Relaxed surfaces of Ca6Al4Sb7As (Pm)

Miller indices refer to the conventional cell with roughly a = 16.7 Å, b = 4.4 Å, c = 6.9 Å, beta = 90.2°. A slab's termination, or an adsorbate's site, needn't be the most stable one. Unless it was free, the lattice is the bulk crystal's, which may come from another functional.

A (001) slab (16 Al, 4 As, 24 Ca and 28 Sb atoms), relaxed in r2SCAN with the first 32 atoms held:
72
Lattice="8.8776 0 0 0 16.7677 0 0 0 28.8814" pbc="T T F"
Al 0 9.65 11.981
Al 4.439 9.65 11.981
Ca 2.219 5.187 12.624
Ca 6.658 5.187 12.624
Sb 0 2.82 12.735
Sb 4.439 2.82 12.735
As 0 7.242 12.715
As 4.439 7.242 12.715
Sb 2.219 11.057 12.833
Sb 6.658 11.057 12.833
Sb 2.219 15.596 12.847
Sb 6.658 15.596 12.847
Ca 0 13.404 12.944
Ca 4.439 13.404 12.944
Al 2.219 1.439 13.583
Al 6.658 1.439 13.583
Ca 2.219 8.271 14.441
Ca 6.658 8.271 14.441
Al 2.219 15.271 15.475
Al 6.658 15.271 15.475
Ca 0 3.265 16.12
Ca 4.439 3.265 16.12
Sb 2.219 1.095 16.213
Sb 6.658 1.095 16.213
Sb 2.219 5.579 16.248
Sb 6.658 5.579 16.248
Sb 0 9.429 16.267
Sb 4.439 9.429 16.267
Sb 0 13.902 16.328
Sb 4.439 13.902 16.328
Ca 2.219 11.588 16.414
Ca 6.658 11.588 16.414
Ca 2.219 8.062 7.921
Sb 6.658 0.998 8.937
Sb 2.219 1.043 8.955
Al 6.658 15.233 8.995
Al 2.219 15.272 8.975
Sb 4.527 9.402 9.253
Sb 8.789 9.402 9.253
Ca 4.483 3.188 9.41
Ca 8.834 3.188 9.41
Sb 2.219 5.496 9.435
Sb 6.658 5.487 9.411
Sb 0.014 13.833 9.439
Sb 4.425 13.833 9.439
Ca 2.219 11.515 9.723
Ca 6.658 11.565 9.656
Al 4.524 6.901 10.26
Al 8.793 6.901 10.26
Ca 0.001 0.039 11.04
Ca 4.438 0.039 11.04
Al 4.465 6.95 17.215
Al 8.852 6.95 17.215
Ca 0 16.666 18.038
Ca 4.439 16.666 18.038
Al 0.098 9.675 18.919
Al 4.341 9.675 18.919
Ca 6.658 5.181 19.333
Ca 2.219 5.349 19.474
Sb 0.007 2.897 19.654
Sb 4.432 2.897 19.654
As 4.46 7.258 19.694
As 8.856 7.258 19.694
Sb 2.219 11.121 19.738
Sb 6.658 11.108 19.7
Ca 0.038 13.48 19.682
Ca 4.4 13.48 19.682
Al 2.219 1.467 20.083
Al 6.658 1.455 20.098
Sb 2.219 15.689 20.126
Sb 6.658 15.667 20.112
Ca 6.658 8.444 21.019

A (001) slab (8 Al, 2 As, 12 Ca and 14 Sb atoms), relaxed in r2SCAN with the first 16 atoms held:
36
Lattice="4.4388 0 0 0 16.7677 0 0 0 27.8468" pbc="T T F"
Ca 2.219 5.187 11.59
Sb 0 2.82 11.7
As 0 7.242 11.681
Sb 2.219 11.057 11.798
Sb 2.219 15.596 11.812
Ca 0 13.404 11.909
Al 2.219 1.439 12.548
Ca 2.219 8.271 13.406
Al 2.219 15.271 14.441
Ca 0 3.265 15.086
Sb 2.219 1.095 15.179
Sb 2.219 5.579 15.213
Sb 0 9.429 15.232
Sb 0 13.902 15.294
Ca 2.219 11.588 15.38
Al 0 6.924 16.154
Sb 2.219 1.002 7.909
Al 2.219 15.222 7.94
Sb 0 9.306 8.16
Ca 0 3.259 8.326
Sb 2.219 5.469 8.434
Sb 0 13.82 8.466
Ca 2.219 11.454 8.601
Al 0 6.853 9.176
Ca 0 0.041 9.988
Al 0 9.604 10.812
Ca 0 16.665 16.973
Al 0 9.697 17.84
Ca 2.219 5.138 18.3
Ca 0 13.535 18.618
Sb 0 2.884 18.672
As 0 7.256 18.723
Sb 2.219 11.096 18.752
Al 2.219 1.443 19.045
Sb 2.219 15.671 19.109
Ca 2.219 8.447 20.162

A (100) slab (4 Al, 1 As, 6 Ca and 7 Sb atoms), relaxed in r2SCAN with the first 8 atoms held:
18
Lattice="4.4388 0 0 0 6.9308 0 0 0 29.8809" pbc="T T F"
Sb 2.219 1.862 11.961
Al 2.219 4.492 12.275
Sb 0 5.351 13.639
Ca 0 1.968 14.153
Ca 2.219 5.447 15.953
Sb 2.219 1.868 16.5
Al 0 1.023 17.911
Sb 0 5.31 18.113
Ca 0 4.934 7.721
Sb 0 1.732 7.847
Al 2.219 2.488 9.265
Sb 2.219 5.195 9.681
Ca 0 0.153 10.763
Ca 2.219 3.572 19.317
As 0 1.73 20.315
Al 0 6.115 20.703
Ca 2.219 1.495 22.099
Sb 2.219 5.295 22.112

A (101) slab (8 Al, 2 As, 12 Ca and 14 Sb atoms), relaxed in r2SCAN with the first 15 atoms held:
36
Lattice="4.4388 0 0 0 18.115 0 0 0 29.0145" pbc="T T F"
Ca 2.219 18.028 11.78
Sb 0 15.977 12.47
Al 2.219 7.567 13.047
Sb 2.219 4.874 13.366
Sb 2.219 12.412 13.925
Ca 0 2.886 14.294
Al 0 14.015 14.279
Ca 0 10.225 14.693
Al 0 17.164 14.84
Sb 2.219 0.675 15.089
Sb 2.219 8.256 15.609
Al 2.219 5.579 15.919
As 0 15.22 16.44
Ca 2.219 13.287 17.142
Sb 0 4.641 17.23
Sb 2.219 9.815 7.552
Al 0 11.083 8.342
Ca 0 7.596 8.459
Sb 2.219 5.434 8.902
Al 2.219 3.092 9.846
As 0 12.557 10.153
Sb 0 1.948 10.816
Ca 2.219 10.647 10.873
Ca 0 5.299 11.227
Ca 2.219 14.1 11.186
Sb 0 8.468 11.739
Ca 2.219 16.951 17.649
Ca 0 7.841 17.742
Sb 0 11.239 18.103
Ca 2.219 2.446 18.19
Sb 0 0.321 19.12
Al 2.219 10.096 19.074
Sb 2.219 7.769 20.053
Ca 0 5.613 20.518
Al 0 2.15 20.862
Sb 2.219 3.477 21.509

A (10-1) slab (8 Al, 2 As, 12 Ca and 14 Sb atoms), relaxed in r2SCAN with the first 16 atoms held:
36
Lattice="4.4388 0 0 0 18.1723 0 0 0 28.9634" pbc="T T F"
Ca 0 14.375 11.74
Sb 2.219 5.881 11.81
Sb 2.219 16.438 12.486
Al 0 6.766 13.192
Sb 0 9.433 13.296
Sb 0 1.999 13.905
Al 2.219 0.398 14.162
Ca 2.219 11.373 14.255
Ca 2.219 4.229 14.706
Al 2.219 15.135 14.792
Sb 0 13.545 15.058
As 0 6.094 15.573
Al 0 8.6 15.813
Sb 2.219 17.249 16.462
Sb 2.219 9.576 17.137
Ca 0 1.119 17.204
Sb 0 4.861 7.464
Al 2.219 3.531 8.101
Ca 2.219 7.026 8.43
As 0 8.869 9.153
Sb 2.219 1.664 9.806
Al 0 11.108 9.813
Sb 2.219 12.326 10.713
Ca 0 3.763 10.782
Ca 0 0.162 11.249
Ca 2.219 9.001 11.209
Ca 2.219 6.453 17.585
Ca 0 15.375 17.689
Sb 2.219 3.158 18.028
Ca 0 11.739 18.162
Al 0 4.243 19.056
Sb 2.219 13.853 19.083
Sb 0 6.573 19.949
Ca 2.219 8.661 20.456
Al 2.219 12.073 20.867
Sb 0 10.752 21.518

A (010) slab (24 Al, 6 As, 36 Ca and 42 Sb atoms), relaxed in r2SCAN:
108
Lattice="6.9308 0 0 0.1499 33.5351 0 0 0 28.3365" pbc="T T F"
Sb 5.216 24.069 7.019
Sb 5.146 19.652 7.318
Ca 0.509 33.294 7.342
Sb 1.883 30.656 7.357
Ca 1.906 19.889 7.521
As 1.69 26.266 7.488
Ca 5.012 30.106 7.613
Al 6.262 26.32 7.841
Al 0.754 24.057 7.865
Al 4.539 18.099 9.349
Sb 1.73 1.359 9.422
Sb 5.376 15.463 9.399
Ca 5.34 21.843 9.446
Ca 3.475 25.172 9.526
Al 2.6 32.109 9.528
Sb 5.346 32.496 9.475
Sb 1.789 17.742 9.573
Sb 1.866 22.396 9.615
Ca 1.645 28.319 9.619
Sb 5.216 27.924 9.714
Sb 1.824 5.766 9.796
Sb 5.256 11.055 9.83
Ca 5.595 5.177 10.009
Ca 3.463 8.476 10.096
Al 4.147 1.224 10.244
Ca 1.459 11.657 10.183
Al 3.02 15.629 10.342
Ca 0.101 0.034 11.847
Ca 6.909 16.751 11.828
Sb 5.293 19.529 11.798
Ca 1.956 19.985 11.801
Al 1.021 23.833 11.818
Sb 5.308 24.042 11.764
As 1.769 26.246 11.825
Sb 1.877 30.771 11.796
Ca 5.102 13.451 11.898
Al 6.251 26.526 11.907
Ca 5.234 30.275 11.884
Sb 5.288 2.788 12.002
Ca 1.96 3.469 11.971
Al 1.046 7.047 12.049
Al 6.101 9.817 12.038
As 1.668 9.516 12.128
Sb 1.764 14.001 12.144
Sb 5.299 7.235 12.152
Ca 5.442 21.843 13.927
Al 4.474 18.233 14.01
Sb 1.873 22.424 14.005
Ca 3.498 25.212 14
Sb 5.319 27.932 14.031
Ca 1.718 28.335 13.993
Al 2.703 32.133 14.017
Sb 1.754 1.169 14.146
Sb 5.344 32.428 14.094
Sb 5.269 15.66 14.243
Sb 1.829 17.937 14.19
Al 4.399 1.466 14.326
Sb 1.798 5.657 14.332
Ca 3.423 8.445 14.336
Sb 5.244 11.164 14.305
Ca 1.643 11.568 14.344
Al 2.628 15.366 14.319
Ca 5.367 5.076 14.409
Sb 5.374 24.002 16.185
As 1.743 26.284 16.208
Sb 1.839 30.768 16.193
Sb 5.363 19.556 16.334
Al 1.121 23.815 16.288
Al 6.176 26.585 16.298
Al 6.176 9.758 16.429
Ca 2.035 20.236 16.365
Ca 5.177 30.218 16.438
Sb 5.218 2.762 16.538
Ca 1.881 3.217 16.536
Al 0.946 7.066 16.519
As 1.694 9.478 16.511
Ca 5.159 13.507 16.452
Sb 1.802 14.003 16.541
Ca 0.176 16.802 16.49
Ca 6.984 33.518 16.508
Sb 5.233 7.275 16.573
Al 3.095 32.397 17.995
Al 4.222 17.992 18.093
Ca 3.538 25.244 18.241
Ca 1.534 28.425 18.154
Ca 5.67 21.945 18.327
Sb 1.899 22.534 18.54
Sb 5.331 27.822 18.507
Sb 5.141 11.156 18.622
Sb 1.791 5.628 18.722
Ca 1.57 11.551 18.718
Sb 1.714 0.975 18.764
Ca 3.4 8.404 18.81
Al 2.525 15.342 18.809
Ca 5.265 5.075 18.89
Sb 5.271 15.729 18.862
Sb 1.805 18.127 18.915
Sb 5.451 32.23 18.938
Al 4.464 1.331 18.988
Al 0.679 7.29 20.471
Al 6.187 9.552 20.496
Ca 4.937 13.338 20.723
Ca 1.831 3.121 20.815
As 1.615 9.498 20.848
Sb 5.071 2.884 21.018
Sb 1.808 13.888 20.98
Ca 0.434 16.526 20.995
Sb 5.141 7.302 21.317
